Relaxed structures from a DFT study of an O vacancy in amorphous In-Ga oxide (In:Ga = 1:5)

They can include metastable forms and reference structures, such as a clean host or a free molecule. Learned potentials proposed many of the starting structures, and made any amorphous part.

A periodic cell (Ga60In12O107, charge +2), relaxed in r2SCAN:
179
Lattice="12.9771 0 0 0 12.9771 0 0 0 12.9771" pbc="T T T"
Ga 11.451 7.394 0.102
Ga 2.669 8.274 0.129
Ga 8.369 9.406 0.105
O 5 4.028 0.249
O 11.309 5.437 0.168
O 11.422 2.607 0.299
O 12.412 10.013 0.261
Ga 12.712 3.986 0.475
In 10.905 11.396 0.64
Ga 4.89 5.824 0.664
O 2.234 12.542 0.709
O 8.332 5.828 0.844
O 3.21 6.597 0.771
O 9.967 8.202 0.841
Ga 9.78 4.641 0.923
O 0.786 2.317 1.011
O 5.079 12.216 0.961
O 3.839 1.704 1.138
In 7.324 12.089 1.176
O 6.837 1.532 1.389
O 7.469 8.292 1.386
Ga 12.146 1.368 1.533
Ga 5.341 2.675 1.521
Ga 1.907 5.463 1.584
O 1.954 9.206 1.586
O 9.009 10.686 1.561
O 12.506 7.598 1.681
O 4.75 9.499 1.666
Ga 2.322 2.342 1.958
Ga 8.92 7.17 1.974
Ga 0.058 9.495 2.075
O 0.049 4.749 2.244
O 11.089 12.899 2.154
O 5.534 6.401 2.28
Ga 5.928 8.255 2.306
O 2.916 4.045 2.407
Ga 1.899 12.364 2.483
O 10.145 5.5 2.684
O 0.433 11.368 2.695
Ga 11.956 6.21 2.755
Ga 3.266 9.687 2.759
Ga 4.944 12.299 2.828
O 6.079 3.612 2.904
O 11.305 10.157 2.98
O 6.66 11.652 3.09
O 11.919 2.27 3.178
Ga 9.509 9.822 3.164
O 1.915 1.075 3.318
O 1.995 6.275 3.251
O 3.346 11.465 3.261
O 8.972 2.731 3.546
O 9.13 8.027 3.61
Ga 11.782 11.926 3.622
Ga 5.902 5.244 3.695
O 5.065 0.887 3.757
In 7.065 1.977 3.866
O 0.672 8.832 4.036
O 6.249 8.483 4.081
Ga 10.444 1.819 4.21
Ga 2.774 4.872 4.227
O 3.525 8.592 4.201
In 12.636 3.844 4.377
O 7.514 5.837 4.427
Ga 1.955 7.603 4.492
O 12.212 5.982 4.574
In 9.271 4.643 4.728
O 8.876 10.618 4.694
O 10.667 0.103 4.768
O 4.477 5.205 4.838
Ga 7.72 7.665 4.828
O 1.646 3.558 4.857
Ga 7.279 11.537 4.879
Ga 1.696 1.679 5.071
O 7.57 0.392 5.175
O 12.512 11.527 5.307
O 10.86 3.31 5.416
Ga 4.941 9.066 5.402
Ga 12.867 9.751 5.404
Ga 4.849 1.057 5.595
O 5.833 2.602 5.571
O 5.779 10.744 5.596
O 2.237 6.324 5.821
O 0.094 1.55 5.887
O 11.367 8.736 5.97
O 3.071 1.219 6.146
Ga 11.59 6.886 6.115
O 8.426 3.474 6.274
O 8.084 8.407 6.41
O 10.073 5.888 6.454
Ga 11.357 12.654 6.48
O 5.452 7.689 6.572
O 3.649 9.933 6.594
In 9.425 9.884 6.661
In 4.277 6.051 6.806
Ga 8.206 0.551 6.93
Ga 6.771 3.208 7.009
O 0.859 9.674 7.005
O 5.069 0.013 7.088
O 9.956 1.085 7.136
O 8.02 11.716 7.161
Ga 10.043 2.942 7.279
Ga 4.797 11.201 7.283
O 12.77 6.56 7.495
O 10.786 11.139 7.453
Ga 0.117 1.732 7.708
O 5.685 4.552 7.74
Ga 1.54 6.08 7.699
Ga 2.485 9.271 7.796
O 2.951 4.774 7.907
O 12.389 0.044 8.044
Ga 3.316 0.746 8.01
O 7.232 1.706 8.036
O 11.868 3.089 8.065
In 6.831 8.324 8.138
O 2.674 7.46 8.175
In 12.167 9.772 8.249
Ga 9.631 5.74 8.278
O 8.081 6.621 8.518
O 5.844 10.273 8.503
O 1.747 1.784 8.583
O 9.178 3.922 8.736
O 10.811 8.19 8.732
O 3.261 12.01 8.686
O 4.456 1.953 8.839
Ga 7.412 11.155 8.81
Ga 4.086 3.753 8.931
O 8.471 9.659 8.927
In 6.713 5.421 9.456
O 11.078 5.612 9.519
Ga 12.215 7.096 9.475
O 5.649 7.248 9.529
O 0.387 8.661 9.588
O 2.944 9.477 9.605
Ga 11.854 3.948 9.71
Ga 11.859 12.535 9.748
O 0.927 6.114 9.768
In 6.26 1.306 9.873
Ga 2.042 7.808 10.101
O 7.446 12.433 10.114
O 5.447 3.985 10.248
O 11.777 10.724 10.151
Ga 2.926 11.172 10.319
Ga 1.514 2.096 10.423
In 9.837 9.006 10.418
O 12.864 0.966 10.575
O 10.379 0.222 10.698
O 0.423 3.636 10.678
O 2.947 3.559 10.71
Ga 8.964 3.556 10.738
O 10.699 2.993 10.764
O 3.184 6.495 10.928
O 8.151 5.202 10.969
O 7.756 2.17 11.061
Ga 1.78 5.059 11.069
Ga 4.764 7.464 11.075
O 1.232 11.215 11.177
Ga 8.882 12.3 11.27
O 11.594 8.027 11.369
Ga 0.044 9.642 11.396
O 2.345 0.886 11.534
Ga 4.55 3.195 11.644
O 8.307 8.153 11.628
O 5.112 1.446 11.723
Ga 11.418 1.532 11.683
O 4.119 11.62 11.664
O 1.363 8.319 11.869
O 9.534 10.638 11.903
Ga 7.762 6.502 12.206
O 4.205 8.87 12.161
O 5.885 6.563 12.284
Ga 1.02 12.723 12.251
Ga 3.856 0.282 12.701
O 6.866 10.553 12.754
O 12.259 0.084 12.893
O 8.656 0.162 12.918
Ga 7.943 1.902 12.918
O 8.955 3.376 12.943
O 1.221 4.979 12.869
Ga 5.025 10.464 12.863

A periodic cell (Ga60In12O107, charge +2), relaxed in HSE06:
179
Lattice="12.9771 0 0 0 12.9771 0 0 0 12.9771" pbc="T T T"
Ga 11.446 7.411 0.111
Ga 2.666 8.271 0.128
Ga 8.376 9.404 0.112
O 4.988 4.028 0.243
O 11.311 5.454 0.177
O 11.438 2.614 0.288
O 12.421 10.028 0.278
Ga 12.713 3.993 0.48
In 10.916 11.396 0.644
Ga 4.886 5.824 0.659
O 2.232 12.559 0.727
O 8.335 5.84 0.829
O 3.205 6.59 0.767
Ga 9.778 4.661 0.91
O 9.963 8.21 0.854
O 0.781 2.321 1.034
O 5.089 12.219 0.956
O 3.845 1.704 1.142
In 7.328 12.077 1.167
O 6.836 1.547 1.376
O 7.471 8.296 1.395
Ga 12.143 1.379 1.529
Ga 5.346 2.68 1.509
Ga 1.907 5.455 1.579
O 1.96 9.194 1.596
O 9.02 10.691 1.557
O 12.49 7.608 1.692
O 4.757 9.495 1.668
Ga 2.325 2.33 1.959
Ga 8.917 7.171 1.972
Ga 0.064 9.496 2.085
O 11.127 12.889 2.146
O 0.048 4.761 2.237
O 5.538 6.395 2.272
Ga 5.931 8.25 2.309
O 2.904 4.037 2.404
Ga 1.904 12.363 2.498
O 10.135 5.507 2.673
Ga 11.942 6.208 2.747
O 0.45 11.356 2.716
Ga 3.275 9.689 2.756
Ga 4.952 12.307 2.816
O 6.071 3.599 2.91
O 11.307 10.161 2.981
O 6.667 11.666 3.077
O 11.894 2.288 3.169
O 2.005 6.269 3.248
Ga 9.515 9.82 3.158
O 3.361 11.466 3.246
O 1.923 1.074 3.328
O 8.954 2.72 3.587
O 9.119 8.032 3.604
Ga 11.794 11.919 3.624
Ga 5.91 5.238 3.683
O 5.075 0.877 3.767
In 7.055 1.967 3.874
O 6.238 8.453 4.088
O 0.676 8.823 4.057
Ga 10.444 1.821 4.223
Ga 2.773 4.863 4.213
O 3.524 8.604 4.203
In 12.625 3.845 4.363
O 7.518 5.83 4.426
Ga 1.968 7.6 4.483
O 12.199 5.966 4.562
In 9.26 4.628 4.746
O 8.869 10.607 4.688
O 10.686 0.105 4.76
O 1.629 3.565 4.841
O 4.479 5.186 4.819
Ga 7.723 7.661 4.825
Ga 7.277 11.53 4.864
Ga 1.7 1.69 5.076
O 7.565 0.378 5.178
O 12.504 11.511 5.309
O 10.861 3.311 5.415
Ga 4.939 9.054 5.411
Ga 12.862 9.738 5.42
Ga 4.844 1.06 5.597
O 5.85 2.588 5.578
O 5.787 10.727 5.59
O 2.26 6.333 5.819
O 0.109 1.544 5.895
O 11.363 8.716 5.956
Ga 11.591 6.873 6.104
O 3.077 1.247 6.152
O 8.432 3.481 6.3
O 10.075 5.879 6.45
O 8.078 8.409 6.407
Ga 11.353 12.638 6.475
O 5.438 7.68 6.588
O 3.653 9.934 6.602
In 9.429 9.871 6.643
In 4.297 6.021 6.773
Ga 8.199 0.534 6.931
Ga 6.778 3.194 7.018
O 0.845 9.69 7.026
O 5.048 0.001 7.076
O 9.945 1.075 7.116
O 8.029 11.706 7.176
Ga 10.049 2.924 7.282
Ga 4.816 11.191 7.271
O 10.786 11.114 7.431
O 12.784 6.557 7.477
Ga 0.115 1.718 7.712
O 5.695 4.542 7.738
Ga 1.561 6.097 7.689
Ga 2.478 9.289 7.801
O 2.974 4.794 7.903
O 12.366 0.042 8.042
Ga 3.321 0.746 8.014
O 7.226 1.688 8.039
O 11.862 3.07 8.069
In 6.838 8.317 8.138
O 2.657 7.484 8.184
Ga 9.62 5.716 8.267
In 12.166 9.793 8.274
O 8.067 6.593 8.491
O 5.858 10.268 8.491
O 1.744 1.773 8.586
O 9.194 3.907 8.741
O 10.822 8.211 8.743
O 3.257 12.023 8.704
O 4.467 1.955 8.839
Ga 7.423 11.14 8.819
Ga 4.087 3.752 8.926
O 8.466 9.639 8.946
Ga 12.226 7.091 9.419
In 6.699 5.431 9.455
O 11.083 5.616 9.49
O 5.681 7.267 9.556
O 0.373 8.657 9.596
O 2.924 9.493 9.609
Ga 11.846 3.947 9.702
O 0.929 6.117 9.756
Ga 11.857 12.553 9.755
In 6.266 1.298 9.879
Ga 2.032 7.818 10.098
O 7.452 12.427 10.117
O 5.426 4.014 10.246
O 11.793 10.748 10.151
Ga 2.915 11.181 10.327
Ga 1.507 2.098 10.421
In 9.84 9.001 10.427
O 12.852 0.987 10.557
O 10.376 0.234 10.703
O 0.423 3.643 10.656
O 2.941 3.564 10.701
Ga 8.959 3.559 10.732
O 10.696 3.01 10.774
O 3.176 6.511 10.928
O 8.138 5.202 10.959
O 7.741 2.187 11.067
Ga 1.771 5.061 11.059
Ga 4.758 7.467 11.08
O 1.231 11.218 11.197
Ga 8.887 12.302 11.274
O 11.586 8.066 11.393
Ga 0.038 9.64 11.405
O 2.325 0.897 11.552
Ga 4.543 3.201 11.632
O 8.326 8.15 11.641
O 5.094 1.452 11.704
Ga 11.423 1.544 11.677
O 4.105 11.62 11.678
O 1.364 8.329 11.87
O 9.538 10.645 11.905
Ga 7.754 6.505 12.195
O 4.204 8.87 12.169
O 5.881 6.567 12.287
Ga 1.022 12.719 12.272
Ga 3.852 0.287 12.7
O 6.867 10.545 12.763
O 12.258 0.093 12.879
O 8.634 0.164 12.915
Ga 7.948 1.909 12.919
O 8.966 3.377 12.95
O 1.221 4.971 12.862
Ga 5.027 10.465 12.863

A periodic cell (Ga60In12O107, charge +2), relaxed in r2SCAN:
179
Lattice="12.9771 0 0 0 12.9771 0 0 0 12.9771" pbc="T T T"
O 8.812 0.172 0.131
Ga 11.434 7.244 0.138
Ga 2.685 8.226 0.089
Ga 8.449 9.284 0.098
O 12.388 10.194 0.085
O 8.875 3.168 0.23
O 11.244 5.345 0.169
O 11.474 2.592 0.253
O 5.019 3.99 0.264
In 10.731 11.53 0.362
Ga 12.681 4.048 0.491
Ga 4.978 5.803 0.645
O 8.309 5.781 0.73
O 2.274 12.527 0.673
O 3.259 6.552 0.757
O 10.014 8.071 0.932
O 5.089 12.163 0.867
O 0.837 2.394 1.009
Ga 9.701 4.571 0.962
O 3.897 1.678 1.134
In 7.333 11.926 1.093
Ga 8.579 1.749 1.225
Ga 12.255 1.318 1.434
O 7.529 8.216 1.407
Ga 5.455 2.608 1.49
Ga 1.996 5.375 1.513
O 12.681 7.718 1.514
O 1.975 9.212 1.521
O 6.806 1.314 1.632
O 4.754 9.422 1.597
O 9.028 10.632 1.595
Ga 0.033 9.623 1.75
Ga 2.376 2.311 1.946
Ga 8.934 7.011 2.018
O 11.163 12.83 2.041
O 0.106 4.913 2.191
O 5.553 6.381 2.279
Ga 5.977 8.245 2.281
Ga 1.922 12.335 2.444
O 2.922 4.029 2.466
O 0.482 11.288 2.605
O 9.783 5.285 2.738
Ga 3.296 9.68 2.682
Ga 4.943 12.319 2.719
O 6.198 3.587 2.881
Ga 12.925 6.757 3.038
O 11.383 10.008 3.031
O 6.594 11.559 3.017
O 8.986 1.973 3.057
O 11.974 2.185 3.087
Ga 9.556 9.725 3.142
O 1.89 6.317 3.235
O 3.371 11.444 3.203
O 1.873 1.039 3.274
Ga 11.806 11.808 3.51
O 9.117 7.954 3.643
O 4.993 0.841 3.733
Ga 5.87 5.199 3.694
In 7.016 1.881 3.928
Ga 10.5 1.642 4.072
In 12.461 3.955 4.06
O 0.589 8.439 4.106
O 6.242 8.543 4.056
O 3.551 8.644 4.185
Ga 2.666 4.804 4.282
O 12.115 6.008 4.503
O 7.379 5.875 4.553
Ga 2.137 7.596 4.614
In 9.237 4.832 4.724
O 8.851 10.57 4.651
Ga 7.25 11.484 4.747
O 10.725 12.928 4.684
O 1.416 3.527 4.789
O 4.403 5.174 4.793
Ga 7.683 7.709 4.842
Ga 1.504 1.648 5.01
O 7.547 0.296 5.187
O 10.736 3.254 5.163
O 12.658 11.434 5.175
Ga 12.807 9.633 5.311
Ga 4.982 9.086 5.411
Ga 4.684 1.04 5.527
O 5.702 2.567 5.513
O 5.87 10.711 5.679
O 2.253 6.207 5.802
O 12.95 1.284 5.905
O 8.324 3.349 5.935
O 11.349 8.683 6.011
O 2.921 1.24 6.077
Ga 11.615 6.853 6.108
Ga 11.559 12.591 6.35
O 10.094 5.842 6.439
O 8.078 8.423 6.435
O 5.449 7.674 6.553
O 3.68 9.925 6.588
In 9.299 10.01 6.685
In 4.295 6.017 6.805
Ga 8.223 0.523 6.915
Ga 6.734 3.186 6.878
O 0.854 9.549 6.91
O 4.939 0.004 7.007
O 9.964 1.101 6.996
Ga 10.05 2.934 7.056
O 10.871 11.088 7.301
Ga 4.824 11.191 7.316
O 8.066 11.75 7.371
O 12.762 6.463 7.47
Ga 0.053 1.661 7.716
O 5.688 4.522 7.674
Ga 1.514 6.029 7.732
Ga 2.471 9.245 7.741
Ga 3.237 0.702 7.923
O 7.198 1.723 7.931
O 11.862 3.089 7.935
O 2.945 4.75 7.913
O 2.664 7.423 8.114
In 12.116 9.63 8.142
O 12.348 12.954 8.054
In 6.831 8.332 8.152
Ga 9.662 5.805 8.267
O 1.712 1.763 8.524
O 9.177 3.916 8.489
O 8.068 6.597 8.505
O 5.847 10.29 8.574
O 3.232 11.978 8.638
O 4.377 1.913 8.757
O 10.773 8.082 8.783
Ga 4.041 3.697 8.924
O 8.454 9.64 8.963
Ga 7.418 11.156 9.001
In 6.693 5.369 9.388
O 11.065 5.555 9.515
O 5.609 7.18 9.454
O 2.934 9.441 9.545
Ga 11.883 3.914 9.598
Ga 12.168 7.071 9.637
O 0.36 8.639 9.56
Ga 11.816 12.469 9.743
In 6.169 1.369 9.77
O 0.907 6.108 9.765
Ga 2.036 7.798 10.067
O 11.725 10.654 10.07
O 5.498 3.839 10.177
O 7.28 12.497 10.229
Ga 2.92 11.135 10.257
O 12.838 0.975 10.444
Ga 1.513 2.049 10.369
Ga 8.978 3.453 10.399
In 9.856 9.047 10.446
O 0.449 3.609 10.572
O 10.71 2.997 10.684
O 2.976 3.541 10.694
O 10.412 0.187 10.838
O 7.959 1.989 10.754
O 8.136 5.014 10.883
O 3.171 6.463 10.888
Ga 1.785 5.026 11.027
Ga 4.769 7.398 11.027
O 1.216 11.206 11.075
Ga 8.63 0.321 11.211
Ga 0.033 9.632 11.316
O 11.632 7.913 11.403
O 2.346 0.857 11.488
Ga 11.507 1.583 11.627
Ga 4.578 3.183 11.647
O 8.352 8.033 11.588
O 4.1 11.566 11.611
O 5.107 1.433 11.677
O 1.387 8.34 11.824
O 9.552 10.434 11.989
Ga 7.808 6.387 12.086
O 4.214 8.803 12.099
O 5.907 6.464 12.186
Ga 1.073 12.654 12.217
Ga 3.894 0.252 12.638
O 6.86 10.395 12.736
O 12.36 0.14 12.822
O 1.226 4.965 12.815
Ga 5.03 10.397 12.784

A periodic cell (Ga60In12O107, charge +2), relaxed in HSE06:
179
Lattice="12.9771 0 0 0 12.9771 0 0 0 12.9771" pbc="T T T"
O 8.777 0.177 0.13
Ga 2.683 8.221 0.087
Ga 8.453 9.274 0.109
O 12.394 10.192 0.085
O 11.49 2.593 0.227
O 11.241 5.344 0.208
Ga 11.428 7.24 0.164
O 8.894 3.16 0.266
O 5.01 3.994 0.256
In 10.742 11.51 0.373
Ga 12.677 4.045 0.498
Ga 4.967 5.804 0.645
O 8.312 5.79 0.723
O 2.27 12.549 0.676
O 3.247 6.543 0.756
O 5.096 12.167 0.856
O 0.828 2.387 1.026
Ga 9.69 4.58 0.98
O 10.009 8.065 0.951
O 3.898 1.682 1.133
In 7.336 11.907 1.083
Ga 8.562 1.74 1.236
Ga 12.242 1.319 1.418
O 7.529 8.217 1.422
Ga 5.446 2.62 1.485
Ga 1.989 5.359 1.505
O 12.677 7.72 1.533
O 1.983 9.2 1.528
O 6.788 1.327 1.635
O 4.761 9.422 1.601
O 9.025 10.63 1.595
Ga 0.04 9.62 1.744
Ga 2.373 2.298 1.943
Ga 8.925 7.011 2.028
O 11.186 12.814 2.025
O 0.119 4.913 2.189
O 5.548 6.381 2.276
Ga 5.976 8.243 2.288
Ga 1.923 12.334 2.443
O 2.913 4.019 2.457
O 0.494 11.276 2.603
Ga 3.304 9.681 2.679
Ga 4.945 12.328 2.702
O 9.74 5.291 2.753
O 6.194 3.583 2.88
Ga 12.941 6.757 3.048
O 11.377 10.015 3.008
O 6.596 11.577 3.003
O 8.967 1.925 3.069
O 11.939 2.201 3.06
Ga 9.557 9.727 3.142
O 1.899 6.307 3.237
O 3.378 11.447 3.179
O 1.876 1.034 3.278
Ga 11.819 11.796 3.502
O 9.105 7.966 3.647
O 4.991 0.83 3.739
Ga 5.885 5.199 3.683
In 6.998 1.855 3.906
In 12.464 3.944 4.047
Ga 10.496 1.642 4.077
O 0.601 8.417 4.139
O 6.232 8.527 4.066
O 3.552 8.66 4.188
Ga 2.67 4.795 4.267
O 12.113 5.987 4.485
O 7.38 5.883 4.557
Ga 2.161 7.587 4.607
O 8.84 10.574 4.647
In 9.239 4.843 4.739
Ga 7.238 11.482 4.733
O 10.764 12.93 4.674
O 1.414 3.526 4.772
O 4.411 5.145 4.773
Ga 7.684 7.717 4.849
Ga 1.522 1.651 5.013
O 10.737 3.257 5.147
O 7.527 0.287 5.191
O 12.668 11.408 5.162
Ga 12.825 9.615 5.344
Ga 4.979 9.079 5.424
Ga 4.697 1.043 5.532
O 5.733 2.554 5.507
O 5.864 10.707 5.67
O 2.299 6.213 5.801
O 0.003 1.264 5.906
O 8.343 3.379 5.955
O 11.38 8.652 6.026
O 2.941 1.265 6.08
Ga 11.64 6.827 6.1
Ga 11.588 12.56 6.331
O 10.1 5.85 6.434
O 8.06 8.453 6.437
O 5.432 7.667 6.571
O 3.681 9.922 6.6
In 9.276 10.037 6.681
In 4.326 5.98 6.765
Ga 8.214 0.522 6.91
Ga 6.75 3.186 6.873
O 9.943 1.11 6.961
Ga 10.047 2.933 7.047
O 0.845 9.579 6.95
O 4.929 12.975 7.004
O 10.886 11.055 7.266
Ga 4.828 11.189 7.31
O 12.783 6.4 7.438
O 8.078 11.755 7.391
Ga 0.046 1.649 7.71
O 5.71 4.524 7.663
Ga 1.533 6.04 7.726
Ga 2.468 9.26 7.756
Ga 3.244 0.705 7.923
O 7.192 1.722 7.928
O 11.855 3.072 7.926
O 2.973 4.775 7.915
O 12.312 12.959 8.046
O 2.633 7.446 8.14
In 6.835 8.333 8.159
In 12.099 9.611 8.158
Ga 9.666 5.806 8.258
O 1.706 1.747 8.517
O 9.191 3.92 8.487
O 8.067 6.59 8.483
O 5.859 10.293 8.561
O 3.235 11.988 8.645
O 4.381 1.92 8.756
O 10.777 8.08 8.822
Ga 4.035 3.7 8.93
O 8.447 9.643 8.985
Ga 7.418 11.159 9.012
In 6.692 5.38 9.374
O 11.071 5.555 9.499
O 5.645 7.196 9.485
Ga 11.88 3.912 9.577
O 0.339 8.644 9.589
O 2.916 9.456 9.557
Ga 12.155 7.073 9.706
Ga 11.802 12.478 9.741
In 6.171 1.379 9.766
O 0.895 6.123 9.784
Ga 2.023 7.805 10.068
O 11.731 10.669 10.068
O 5.487 3.864 10.168
O 7.281 12.514 10.223
Ga 2.917 11.148 10.26
O 12.826 0.98 10.428
Ga 1.504 2.048 10.355
Ga 8.98 3.465 10.381
O 0.455 3.611 10.534
In 9.846 9.044 10.461
O 7.954 2.006 10.743
O 10.709 3.011 10.677
O 2.976 3.553 10.686
O 10.397 0.206 10.826
O 8.123 5.02 10.868
O 3.163 6.477 10.893
Ga 1.776 5.028 11.022
Ga 4.764 7.398 11.034
O 1.219 11.224 11.084
Ga 8.621 0.344 11.213
Ga 0.047 9.655 11.316
O 11.616 7.893 11.431
O 2.335 0.874 11.492
Ga 11.502 1.589 11.61
Ga 4.576 3.193 11.635
O 8.362 8.027 11.604
O 4.091 11.569 11.619
O 5.095 1.444 11.659
O 1.388 8.356 11.828
O 9.568 10.418 12.008
Ga 7.798 6.383 12.082
O 4.215 8.801 12.111
O 5.901 6.468 12.198
Ga 1.072 12.669 12.222
Ga 3.894 0.259 12.633
O 6.86 10.386 12.738
O 12.352 0.14 12.804
O 1.221 4.946 12.808
Ga 5.031 10.398 12.781

A periodic cell (Ga60In12O107, charge +2), relaxed in r2SCAN:
179
Lattice="12.9771 0 0 0 12.9771 0 0 0 12.9771" pbc="T T T"
Ga 0.017 3.908 0.02
Ga 8.346 1.853 0.102
O 12.259 2.173 0.117
Ga 2.688 8.308 0.078
Ga 8.32 9.322 0.141
O 12.342 9.887 0.149
O 5.872 3.893 0.26
Ga 11.557 8.139 0.251
Ga 4.949 5.574 0.599
In 10.828 11.408 0.585
O 2.247 12.573 0.647
O 8.772 5.687 0.712
O 3.379 6.812 0.884
O 9.901 8.333 0.939
O 5.089 12.256 0.867
O 9.739 2.725 0.965
In 7.362 12.123 1.094
O 4.018 1.77 1.198
O 11.783 4.921 1.196
Ga 2.244 5.29 1.178
O 1.332 3.553 1.285
O 7.461 8.046 1.316
O 7.083 1.358 1.374
Ga 5.666 2.594 1.535
Ga 9.964 4.474 1.502
O 1.977 9.343 1.496
O 8.94 10.697 1.542
O 4.848 9.51 1.568
Ga 11.346 1.762 1.653
O 12.477 7.742 1.774
Ga 9.002 7.071 2.03
O 11.037 12.964 2.04
Ga 2.628 2.59 2.08
O 5.601 6.245 2.233
Ga 5.882 8.105 2.21
Ga 0.144 9.58 2.175
Ga 1.911 12.487 2.417
O 3.467 4.258 2.493
Ga 12.501 6.051 2.559
Ga 3.361 9.801 2.61
O 0.445 11.477 2.631
Ga 4.957 12.421 2.721
O 1.44 6.112 2.762
O 11.285 10.282 2.817
O 6.347 3.515 2.98
O 9.83 5.569 2.988
O 6.619 11.663 3.001
Ga 9.505 9.861 3.132
O 1.968 1.201 3.212
O 11.873 2.559 3.19
O 3.37 11.559 3.17
Ga 11.794 12.014 3.527
O 9.089 8.124 3.605
O 5.152 0.931 3.743
Ga 6 5.164 3.689
O 9.085 2.776 3.753
O 3.548 8.564 3.943
O 0.754 8.889 3.941
Ga 1.987 7.507 3.968
O 6.224 8.457 3.983
In 7.216 2.017 4.118
Ga 2.97 4.873 4.182
Ga 10.623 1.997 4.408
O 12.202 5.792 4.372
O 7.479 5.867 4.581
O 10.849 0.219 4.748
O 1.783 3.572 4.676
O 8.879 10.719 4.67
Ga 7.216 11.549 4.736
Ga 7.696 7.696 4.791
In 9.265 4.718 4.883
O 4.665 5.045 4.915
Ga 1.771 1.745 4.992
O 12.45 11.424 5.207
O 7.581 0.323 5.277
O 2.435 6.324 5.277
Ga 4.921 9.015 5.276
In 12.857 4.012 5.409
Ga 0.056 9.725 5.412
Ga 4.856 1.009 5.561
O 5.866 10.646 5.593
O 5.84 2.534 5.698
O 10.887 3.367 5.698
O 0.222 1.872 5.954
Ga 11.771 6.699 5.961
O 3.065 1.102 6.071
O 11.753 8.508 6.1
O 8.383 3.432 6.341
O 8.072 8.404 6.402
O 3.645 9.908 6.442
Ga 11.321 12.5 6.426
O 10.182 5.94 6.502
O 5.4 7.703 6.537
In 4.232 6.052 6.715
In 9.108 10.085 6.721
O 0.033 5.575 6.913
O 5.114 12.922 7.018
Ga 8.151 0.546 7.056
O 9.934 1.015 7.136
Ga 6.74 3.215 7.116
O 0.881 9.831 7.065
Ga 4.816 11.139 7.217
Ga 10.03 2.875 7.365
O 10.776 10.966 7.373
O 7.948 11.752 7.407
Ga 2.494 9.213 7.642
Ga 0.151 1.595 7.796
O 5.684 4.582 7.811
O 2.993 4.696 7.773
O 2.514 7.367 7.943
O 12.438 12.87 7.879
Ga 3.395 0.704 7.96
Ga 1.508 5.807 7.959
In 6.8 8.259 8.101
In 12.064 9.457 8.129
O 7.309 1.766 8.209
O 11.9 2.913 8.246
Ga 9.808 5.965 8.345
O 5.773 10.206 8.52
O 1.818 1.703 8.552
O 8.119 6.591 8.559
O 3.326 11.951 8.592
O 4.55 1.912 8.738
O 9.307 3.953 8.736
O 10.767 7.843 8.833
Ga 4.133 3.697 8.908
O 8.4 9.636 8.964
Ga 7.269 11.123 9.004
O 2.926 9.428 9.448
In 6.73 5.415 9.529
O 5.68 7.239 9.538
O 11.219 5.469 9.601
O 0.317 8.481 9.557
Ga 11.91 12.407 9.614
O 0.966 5.986 9.774
Ga 11.902 3.786 9.863
In 6.288 1.44 10.034
Ga 12.203 6.98 9.975
Ga 2.066 7.835 10.019
O 11.848 10.59 10.006
Ga 3.033 11.116 10.213
O 12.892 0.936 10.31
O 5.537 3.847 10.271
O 7.386 12.447 10.254
O 10.374 0.171 10.411
Ga 1.597 2.137 10.376
O 2.911 3.578 10.392
In 9.731 8.875 10.411
Ga 9.026 3.513 10.532
O 3.264 6.631 10.793
O 10.703 2.963 11.038
O 0.39 3.532 10.993
O 8.216 5.099 10.99
Ga 4.878 7.495 11.129
O 1.338 11.236 11.056
Ga 2.151 5.132 11.204
Ga 8.976 12.243 11.19
O 7.941 2.225 11.307
Ga 0.154 9.774 11.252
O 11.437 7.853 11.447
O 2.281 0.973 11.599
Ga 11.534 1.301 11.564
O 4.149 11.659 11.581
O 5.033 1.518 11.716
O 8.274 8.059 11.66
Ga 4.658 3.344 11.841
O 1.4 8.424 11.774
O 9.547 10.547 11.826
O 4.217 8.946 12.058
Ga 1.026 12.687 12.196
Ga 7.844 6.373 12.273
O 5.951 6.474 12.264
O 12.162 12.62 12.434
O 1.014 5.516 12.647
Ga 3.856 0.337 12.657
O 3.518 4.581 12.658
O 6.897 10.534 12.719
Ga 5.056 10.5 12.798
O 8.936 0.059 12.881
